Relaxed structures: Fm-3m CaS(100) on Fdd2 Au2O3(110)

2 cells of CaS(100) on 1 of Au2O3(110), with [011] along [001]; the film is strained by +3.4% and −4.3% in the plane and +0.3% along its normal. The learned potential PET-MAD placed the film on the substrate, for up to three pairs of terminations. DFT then relaxed up to 6 Å on each side of the interface, with the rest of the substrate held and the rest of the film rigid, and the same atoms of each slab alone.

The interface (24 Au, 14 Ca, 36 O and 14 S atoms), relaxed in r2SCAN+rVV10:
88
Lattice="3.8468 0 0 0 8.315 0 0 0 56" pbc="T T F"
O 0.167 3.611 6.697
Au 0.316 5.36 7.596
O 3.359 1.013 7.838
Au 2.754 2.865 8.016
O 2.236 5.011 8.06
O 0.481 6.811 9.081
Au 0.859 0.483 9.203
O 1.38 2.389 9.463
Au 1.891 5.619 10.018
O 2.157 0.024 10.647
O 3.134 4.237 10.658
Au 1.898 2.879 11.373
O 1.437 6.025 11.921
Au 0.94 7.958 12.134
O 0.482 1.623 12.193
O 2.405 3.504 13.238
Au 2.864 5.484 13.298
O 3.367 7.418 13.535
Au 3.825 2.235 14.043
O 1.222 0.893 14.754
O 0.26 5.05 14.754
Au 3.825 7.865 15.465
O 3.367 2.683 15.973
Au 2.864 4.617 16.21
O 2.405 6.597 16.27
O 0.482 0.162 17.315
Au 0.94 2.143 17.375
O 1.444 4.077 17.612
Au 1.902 7.209 18.12
O 2.184 1.709 18.831
O 3.146 5.867 18.831
Au 1.902 4.524 19.542
O 1.444 7.656 20.05
Au 0.94 1.275 20.287
O 0.482 3.256 20.346
O 2.405 5.136 21.392
Au 2.864 7.116 21.451
O 3.367 0.735 21.688
Au 3.825 3.868 22.196
O 1.222 2.525 22.907
O 0.26 6.683 22.907
Au 3.825 1.183 23.618
O 3.367 4.315 24.126
Au 2.864 6.249 24.363
O 2.405 8.229 24.423
O 0.51 1.796 25.442
Au 0.951 3.785 25.491
O 1.46 5.71 25.779
Au 1.919 0.524 26.275
O 2.179 3.32 26.917
O 3.069 7.502 27.116
Au 1.73 6.211 27.753
O 1.487 0.98 28.185
Au 0.917 2.868 28.334
O 0.297 4.831 28.296
O 1.968 6.943 29.644
Au 2.805 0.445 29.733
O 3.63 2.279 29.961
Au 3.72 4.893 30.285
O 1.768 4.49 30.542
Ca 1.659 2.502 31.677
S 3.62 0.203 31.946
Ca 1.717 6.478 32.006
S 3.626 4.473 32.554
Ca 3.511 0.438 35.043
S 1.595 2.473 35.033
S 1.597 6.688 35.035
Ca 3.514 4.579 35.183
S 3.517 0.424 37.907
Ca 1.594 2.503 37.907
S 3.517 4.582 37.907
Ca 1.594 6.661 37.907
Ca 3.517 0.424 40.756
S 1.594 2.503 40.756
Ca 3.517 4.582 40.756
S 1.594 6.661 40.756
S 3.517 0.424 43.606
Ca 1.594 2.503 43.606
S 3.517 4.582 43.606
Ca 1.594 6.661 43.606
S 1.595 2.502 46.428
S 1.595 6.66 46.428
Ca 3.52 0.423 46.464
Ca 3.52 4.581 46.464
Ca 1.598 2.5 49.221
Ca 1.598 6.658 49.221
S 3.521 0.422 49.305
S 3.521 4.58 49.305

The strained slab of Fm-3m CaS(100) alone (14 Ca and 14 S atoms), relaxed in r2SCAN+rVV10:
28
Lattice="3.8468 0 0 0 8.315 0 0 0 30.24" pbc="T T F"
S 3.517 0.41 6.569
S 3.517 4.568 6.569
Ca 1.594 2.489 6.664
Ca 1.594 6.647 6.664
Ca 3.517 0.411 9.419
S 1.593 2.49 9.442
Ca 3.516 4.569 9.419
S 1.593 6.648 9.442
S 3.516 0.413 12.271
Ca 1.592 2.491 12.271
S 3.516 4.57 12.271
Ca 1.592 6.649 12.271
Ca 3.516 0.413 15.12
S 1.592 2.491 15.12
Ca 3.516 4.57 15.12
S 1.592 6.649 15.12
S 3.516 0.413 17.97
Ca 1.592 2.491 17.97
S 3.516 4.57 17.97
Ca 1.592 6.649 17.97
Ca 3.518 0.412 20.828
S 1.593 2.49 20.792
Ca 3.518 4.569 20.828
S 1.593 6.648 20.792
Ca 1.596 2.488 23.585
Ca 1.596 6.646 23.585
S 3.519 0.41 23.669
S 3.519 4.568 23.669
